Relaxed surfaces of Zr2TiRh3 (Immm)

Miller indices refer to the conventional cell with roughly a = 3.2 Å, b = 4.4 Å, c = 14.8 Å. A slab's termination, or an adsorbate's site, needn't be the most stable one. Unless it was free, the lattice is the bulk crystal's, which may come from another functional.

A (001) slab (6 Rh, 2 Ti and 4 Zr atoms), relaxed in r2SCAN:
12
Lattice="3.178 0 0 0 4.3457 0 0 0 27.4748" pbc="T T F"
Zr 0 0 7.628
Rh 1.589 2.173 8.044
Rh 1.589 0 10.034
Ti 0 2.173 10.053
Rh 1.589 2.173 12.096
Zr 0 0 12.615
Zr 1.589 2.173 14.859
Rh 0 0 15.379
Ti 1.589 0 17.422
Rh 0 2.173 17.441
Rh 0 0 19.431
Zr 1.589 2.173 19.847

A (112) slab (15 Rh, 5 Ti and 10 Zr atoms), relaxed in r2SCAN:
30
Lattice="5.3838 0 0 -0.816 7.8083 0 0 0 25.7717" pbc="T T F"
Rh 0.093 1.979 7.671
Zr 2.831 2.492 7.7
Ti 3.717 7.375 8.097
Zr 0.102 4.627 8.341
Rh 0.924 7.374 8.287
Rh 2.791 5.015 8.595
Rh 3.573 1.113 9.888
Zr 0.865 1.611 10.091
Ti 1.766 6.565 10.457
Rh 4.43 6.557 10.474
Zr 3.549 3.738 10.811
Rh 0.838 4.242 10.969
Rh 1.627 0.245 12.365
Zr 4.319 0.71 12.509
Ti -0.122 5.701 12.886
Rh 2.57 5.701 12.886
Zr 1.637 2.885 13.263
Rh 4.329 3.35 13.407
Rh 4.302 7.161 14.802
Zr 1.591 7.665 14.961
Rh 0.71 4.846 15.298
Ti 3.374 4.837 15.314
Zr 5.09 1.983 15.681
Rh 2.383 2.482 15.884
Rh 2.349 6.388 17.177
Zr -0.346 6.775 17.431
Rh 4.216 4.029 17.485
Ti 1.423 4.028 17.675
Zr 3.125 1.103 18.072
Rh 0.479 1.616 18.101

A (110) slab (30 Rh, 10 Ti and 20 Zr atoms), relaxed in r2SCAN:
60
Lattice="5.3838 0 0 0 14.7498 0 0 0 27.8262" pbc="T T F"
Ti 3.747 7.375 7.747
Rh 0.878 7.375 7.925
Zr 2.915 2.578 8.748
Zr 2.915 12.172 8.748
Rh 0.22 2.072 8.827
Zr 0.117 4.828 8.783
Zr 0.117 9.922 8.783
Rh 0.22 12.678 8.827
Rh 2.827 5.304 8.87
Rh 2.827 9.445 8.87
Rh 1.998 0 10.003
Ti 4.624 0 10.007
Ti 1.783 7.375 10.179
Rh 4.424 7.375 10.169
Rh 3.582 2.052 11.266
Zr 0.885 2.563 11.258
Zr 0.885 12.187 11.258
Rh 3.582 12.698 11.266
Zr 3.529 4.808 11.386
Rh 0.822 5.346 11.365
Rh 0.822 9.404 11.365
Zr 3.529 9.942 11.386
Ti 2.569 0 12.492
Rh 5.261 0 12.567
Rh 2.54 7.375 12.73
Ti 5.228 7.375 12.719
Rh 1.65 2.04 13.862
Zr 4.349 2.536 13.865
Zr 4.349 12.214 13.865
Rh 1.65 12.709 13.862
Zr 1.607 4.839 13.961
Rh 4.306 5.335 13.964
Rh 4.306 9.415 13.964
Zr 1.607 9.91 13.961
Ti 0.728 0 15.107
Rh 3.416 0 15.096
Rh 0.695 7.375 15.259
Ti 3.387 7.375 15.334
Zr 2.427 2.567 16.44
Zr 2.427 12.183 16.44
Rh 5.134 2.029 16.461
Rh 5.134 12.721 16.461
Zr 5.07 4.812 16.569
Rh 2.373 5.323 16.56
Rh 2.373 9.427 16.56
Zr 5.07 9.938 16.569
Ti 4.173 0 17.647
Rh 1.532 0 17.657
Ti 1.331 7.375 17.819
Rh 3.958 7.375 17.823
Rh 3.128 2.071 18.956
Zr 0.455 2.547 19.043
Rh 0.352 5.303 18.999
Rh 0.352 9.447 18.999
Zr 0.455 12.203 19.043
Rh 3.128 12.679 18.956
Zr 3.041 4.797 19.079
Zr 3.041 9.953 19.079
Rh 5.078 0 19.901
Ti 2.209 0 20.08
